Relaxed surfaces of SiO2 (C2/c)

Miller indices refer to the conventional cell with roughly a = 7.2 Å, b = 12.4 Å, c = 7.2 Å, beta = 120.3°. A slab's termination, or an adsorbate's site, needn't be the most stable one. Unless it was free, the lattice is the bulk crystal's, which may come from another functional.

A (010) slab (32 O and 16 Si atoms), relaxed in r2SCAN with the first 15 atoms held:
48
Lattice="7.134 0 0 -3.6079 6.2178 0 0 0 26.1774" pbc="T T F"
O 3.567 0 11.774
O 1.763 3.109 11.774
Si 4.323 0.421 13.119
Si 1.007 2.688 13.119
O -0.521 3.207 13.058
O 2.243 6.12 13.058
O -2.706 4.663 13.211
O 1.046 1.083 13.31
O 4.284 2.026 13.31
Si 5.157 3.32 13.733
Si -3.434 6.006 13.733
O 1.744 3.363 14.399
O -0.021 5.963 14.399
O -1.823 3.363 15.348
O 3.545 5.963 15.348
O 0.583 3.536 6.708
O -1.441 5.225 6.881
O 2.198 1.546 6.963
O 3.25 4.026 7.223
Si -0.84 3.836 7.254
Si 2.053 3.102 7.46
Si 1.869 0.286 7.866
O -1.5 2.846 8.269
O 0.361 0.307 8.449
O 2.93 0.093 9.113
O 1.557 2.923 9.07
Si 5.427 2.836 9.9
Si 6.918 0.167 9.954
O 2.347 5.122 10.177
O 3.888 2.923 10.309
Si 2.376 3.516 10.336
O 6.085 1.472 10.415
O -0.921 4.121 10.468
Si -1.013 5.731 10.605
O -2.528 6.201 10.907
Si 1.657 3.357 16.018
Si 0.042 5.928 16.023
O 4.518 1.03 16.43
O 0.851 2.028 16.386
O 0.858 4.649 16.529
Si 0.735 0.448 16.628
Si 4.59 2.67 16.621
O 3.115 3.3 16.721
O -1.402 6 16.733
O 6.926 0.299 17.924
O 5.505 2.621 17.953
Si 5.578 1.039 18.456
O 4.596 0.406 19.408

A (010) slab (32 O and 16 Si atoms), relaxed in r2SCAN:
48
Lattice="7.134 0 0 -3.6079 6.2178 0 0 0 26.1162" pbc="T T F"
O 5.471 2.62 7.01
O 1.076 6.189 7.932
Si -1.159 3.425 8.203
O 2.509 1.53 8.288
O -1.32 5.109 8.254
O 2.84 4.198 8.441
Si 2.434 5.712 8.524
O 0.457 3.261 8.573
Si 3.206 0.13 8.659
Si 1.938 2.881 8.937
O -0.194 0.393 9.457
O 5.246 2.995 9.655
O 3.613 0.13 10.255
O 2.056 2.777 10.559
Si -0.129 0.276 11.119
Si -1.558 2.978 11.206
O 2.562 5.153 11.45
O 1.377 0.104 11.615
Si -0.688 5.824 11.628
O -0.805 1.614 11.682
O -0.612 4.215 11.658
Si 2.662 3.57 11.828
O 4.192 3.108 12.041
O 3.657 0.188 12.928
O 1.853 3.297 13.188
O 2.388 6.217 14.075
Si 4.466 0.461 14.288
O -2.609 4.722 14.434
O 1.192 1.106 14.458
Si 1.116 2.715 14.488
O -0.427 3.213 14.502
O 4.366 2.044 14.666
Si -3.362 6.086 14.91
Si -1.933 3.385 14.997
O 0.252 5.886 15.557
O 1.809 3.239 15.862
O 3.442 6.104 16.461
O -1.998 3.502 16.659
Si 0.135 5.99 17.179
O 2.261 0.152 17.543
Si 1.402 3.239 17.457
Si 4.238 2.603 17.592
O 4.644 1.089 17.675
O 0.705 4.639 17.828
Si 0.645 0.316 17.914
O 0.484 2 17.862
O 2.88 3.08 18.184
O 3.667 5.729 19.106

A (010) slab (32 O and 16 Si atoms), relaxed in r2SCAN with the first 20 atoms held:
48
Lattice="7.134 0 0 -3.6079 6.2178 0 0 0 24.8322" pbc="T T F"
O -0.758 4.191 10.238
O 2.48 5.135 10.238
O -0.902 1.554 10.338
Si 2.519 3.53 10.429
Si -0.797 5.796 10.429
O 1.283 0.098 10.49
O 4.047 3.011 10.49
O 3.567 0 11.774
O 1.763 3.109 11.774
Si 4.323 0.421 13.119
Si 1.007 2.688 13.119
O -0.521 3.207 13.058
O 2.243 6.12 13.058
O -2.706 4.663 13.211
O 1.046 1.083 13.31
O 4.284 2.026 13.31
Si 5.157 3.32 13.733
Si -3.434 6.006 13.733
O 1.744 3.363 14.399
O -0.021 5.963 14.399
O 0.548 3.133 6.85
O 1.174 6.194 6.85
Si -1.031 3.474 6.895
Si 2.753 5.852 6.895
O 2.665 1.554 6.976
O 2.912 4.217 7.025
O -1.19 5.11 7.025
Si 3.32 0.172 7.491
Si 2.01 2.937 7.491
O -0.039 0.273 8.206
O 5.369 2.836 8.206
O 3.496 0.226 9.109
O 1.835 2.883 9.109
Si 6.959 0.212 9.821
Si -1.629 2.897 9.821
O -1.851 3.408 15.334
O 3.573 5.919 15.334
Si 1.441 3.222 16.025
Si 0.281 6.105 16.025
O 0.861 4.663 16.505
Si 0.868 0.23 16.624
O 4.739 1.222 16.566
O 0.591 1.887 16.566
Si 4.462 2.879 16.624
O 2.445 0.102 16.652
O 2.885 3.007 16.652
O -2.223 4.075 17.775
O 3.946 5.251 17.775

A (11-2) slab (48 O and 24 Si atoms), relaxed in r2SCAN with the first 28 atoms held:
72
Lattice="7.1547 0 0 1.8261 11.1312 0 0 0 24.1482" pbc="T T F"
O 4.31 3.365 10.166
O 1.498 2.342 10.312
O 5.615 1.099 10.384
O 2.803 0.076 10.53
Si 2.639 8.17 10.634
O 4.094 8.695 11.123
Si 5.205 2.461 11.153
O 2.363 6.707 11.245
O 8.649 9.181 11.168
O 6.547 3.275 11.564
Si 0.975 2.95 11.716
O 6.349 6.478 11.674
Si 4.727 10.081 11.683
O 1.771 4.291 12.074
O 6.262 9.857 12.074
Si 2.567 5.631 12.432
O 4.348 2.104 12.474
Si 7.796 9.632 12.465
O 4.151 5.307 12.585
O 1.179 1.875 12.903
Si 5.493 6.12 12.995
O 3.874 10.532 12.981
O 8.43 11.018 13.025
Si 0.904 0.412 13.514
O 7.894 8.506 13.618
O 2.045 6.24 13.836
O 5.082 7.482 13.764
O 6.387 5.217 13.982
O 1.236 7.068 4.536
Si 8.137 7.108 6.019
O 8.075 5.833 6.993
O 7.837 8.368 6.956
O 7.652 3.405 7.621
Si 6.17 2.897 7.655
O 5.046 3.988 7.706
O 5.907 1.378 7.767
Si 1.124 4.816 8.217
O 3.001 1.553 8.264
O 2.669 4.749 8.575
Si 7.872 8.589 8.571
O 7.419 10.109 8.791
Si 4.163 4.476 9.031
O 2.231 8.152 9.048
O 0.691 0.246 9.092
Si 6.266 0.393 9.074
O 6.754 7.687 9.324
Si 2.11 1.073 9.423
O 7.388 5.187 9.511
O 4.858 5.854 9.533
Si 6.334 6.32 10.054
Si 4.363 2.262 14.094
O 5.839 2.728 14.615
O 3.31 3.395 14.638
Si 1.432 7.509 14.725
O 3.944 0.895 14.824
O 1.312 0.43 15.1
Si 6.534 4.106 15.117
Si 4.431 8.189 15.074
O 2.852 8.336 15.056
O 5.105 9.604 15.357
O 0.874 3.833 15.573
Si 4.652 11.124 15.578
Si 2.419 3.766 15.931
O 7.697 7.029 15.884
O 5.651 4.594 16.443
O 4.791 7.204 16.381
O 3.046 5.177 16.527
Si 4.527 5.685 16.493
O 2.861 0.214 17.193
O 2.622 2.749 17.155
Si 2.56 1.474 18.129
O 2.307 1.514 19.612

A (001) slab (64 O and 32 Si atoms), relaxed in r2SCAN with the first 42 atoms held:
96
Lattice="7.1547 0 0 0.0134 12.3846 0 0 0 26.1312" pbc="T T F"
Si 6.025 4.652 11.064
O 2.103 5.686 11.138
Si 2.454 10.844 11.064
O 5.687 11.879 11.138
Si 4.529 0.631 11.259
Si 0.959 6.823 11.259
O 6.658 6.115 11.372
O 3.088 12.307 11.372
O 4.49 4.62 11.514
O 0.92 10.813 11.514
O 2.322 3.126 11.657
O 5.906 9.318 11.657
Si 0.867 2.418 11.77
Si 4.451 8.61 11.77
O 6.878 3.554 11.89
O 3.307 9.747 11.89
Si 2.956 4.589 11.964
Si 6.54 10.781 11.964
O 4.805 1.505 12.582
O 1.234 7.697 12.582
O 0.819 1.456 13.066
O 4.403 7.648 13.066
O 2.858 4.881 13.549
O 6.442 11.074 13.549
Si 4.601 1.736 14.167
O 5.67 5.649 14.241
Si 1.03 7.928 14.167
O 2.1 11.841 14.241
Si 1.675 1.016 14.362
Si 5.259 7.209 14.362
O 3.017 1.921 14.475
O 6.601 8.113 14.475
O 5.397 3.049 14.617
O 1.826 9.241 14.617
O 0.621 4.176 14.759
O 4.206 10.369 14.759
Si 1.963 5.081 14.872
Si 5.548 11.273 14.872
O 5.123 0.448 14.993
O 1.553 6.64 14.993
Si 6.193 4.361 15.067
Si 2.622 10.554 15.067
O 6.477 4.823 6.86
O 4.22 10.487 7.533
O 1.317 9.277 7.807
O 4.687 0.397 7.925
O 0.089 2.468 8.021
O 3.8 3.074 8.02
Si 7.076 4.108 8.065
O 3.512 8.133 8.083
Si 2.928 9.634 8.159
Si 5.55 11.365 8.198
Si 3.15 4.492 8.303
O 1.601 4.596 8.375
O 6.125 7.552 8.422
O 7 12.23 8.365
O 2.223 1.014 8.535
Si 3.749 1.511 8.588
O 4.069 5.722 8.624
Si 0.622 1.202 8.837
Si 0.098 8.709 8.793
Si 4.594 7.279 8.892
O 6.236 10.021 8.94
O 6.311 4.359 9.516
O 2.714 10.467 9.534
O 0.901 7.95 10.042
O 4.427 1.681 10.055
O 0.555 1.503 10.452
O 4.329 7.658 10.456
O 0.687 1.166 15.651
O 4.495 7.507 15.757
O 6.474 10.814 16.144
O 2.778 4.631 16.159
O 5.941 4.628 16.606
O 2.431 10.886 16.614
O 0.597 8.496 16.982
Si 0.389 1.653 17.19
O 3.513 2.344 17.302
O 1.029 3.09 17.376
Si 1.491 7.258 17.436
Si 4.603 7.702 17.379
Si 6.827 9.792 17.376
O 5.948 1.283 17.607
Si 2.55 3.769 17.584
O 2.975 7.717 17.747
Si 4.378 1.177 17.827
O 0.692 5.988 17.803
O 5.367 9.142 17.761
Si 1.972 11.638 17.949
O 1.223 0.642 18.131
Si 6.284 5.194 18.122
O 5.373 6.584 18.17
O 3.609 12.233 18.332
O 0.723 10.596 18.403
O 2.969 4.515 18.838
O 6.297 4.183 19.255

A (130) slab (48 O and 24 Si atoms), relaxed in r2SCAN with the first 26 atoms held:
72
Lattice="7.1887 0 0 1.7763 11.1393 0 0 0 24.2549" pbc="T T F"
Si 3.579 0.029 10.293
Si 1.805 5.983 10.528
O 3.365 1.553 10.813
O 4.14 10.253 10.833
O 0.23 1.368 10.937
O 6.764 10.634 10.881
Si 5.37 4.545 11.491
O 1.783 9.375 11.604
O 6.777 3.798 11.762
Si 7.445 9.702 12.014
O 4.154 3.697 12.132
O 1.79 6.012 12.127
O 5.385 6.012 12.127
O 6.615 8.327 12.122
Si 3.31 9.629 12.063
Si 3.324 2.322 12.241
Si 7.459 2.395 12.192
O 3.992 8.227 12.493
O 1.797 2.649 12.65
Si 5.4 7.48 12.764
O 3.351 10.656 13.318
O 4.006 1.391 13.374
O 6.629 1.771 13.422
O 7.404 10.472 13.442
Si 1.775 6.042 13.727
Si 5.414 0.856 13.962
O 5.988 4.241 7.415
O 1.413 4.677 7.447
O 6.956 6.83 7.421
Si 7.156 5.271 7.454
O 3.919 6.208 7.655
O 3.599 3.304 8.098
O 3.178 8.798 8.253
Si 5.074 3.576 8.628
Si 2.131 3.679 8.573
O 0.098 0.017 8.715
O 1.188 2.392 8.651
Si 3.869 7.321 8.71
O 5.346 11.126 8.747
Si 1.961 9.609 8.767
Si 6.838 7.544 8.93
O 7.772 8.857 8.891
O 5.816 2.203 9.006
Si 7.225 1.514 9.343
O 5.336 7.797 9.334
O 5.16 4.603 9.88
O 7.545 6.396 9.861
O 2.078 4.474 9.986
O 2.931 7.014 10.044
O 7.838 5.011 14.211
O 1.503 7.55 14.269
O 3.224 5.628 14.394
O 5.61 7.422 14.375
O 5.433 4.227 14.921
Si 3.544 10.51 14.912
O 4.953 9.821 15.249
Si 3.931 4.481 15.325
O 2.997 3.168 15.364
O 1.706 0.868 15.54
O 5.423 0.898 15.508
Si 1.62 2.415 15.488
Si 6.9 4.704 15.545
Si 5.695 8.448 15.627
O 2.392 9.632 15.604
Si 1.45 8.346 15.682
O 7.591 3.227 16.001
O 7.17 8.721 16.157
O 6.85 5.817 16.6
O 3.813 5.194 16.834
Si 3.613 6.754 16.801
O 2.167 7.348 16.808
O 4.781 7.783 16.84
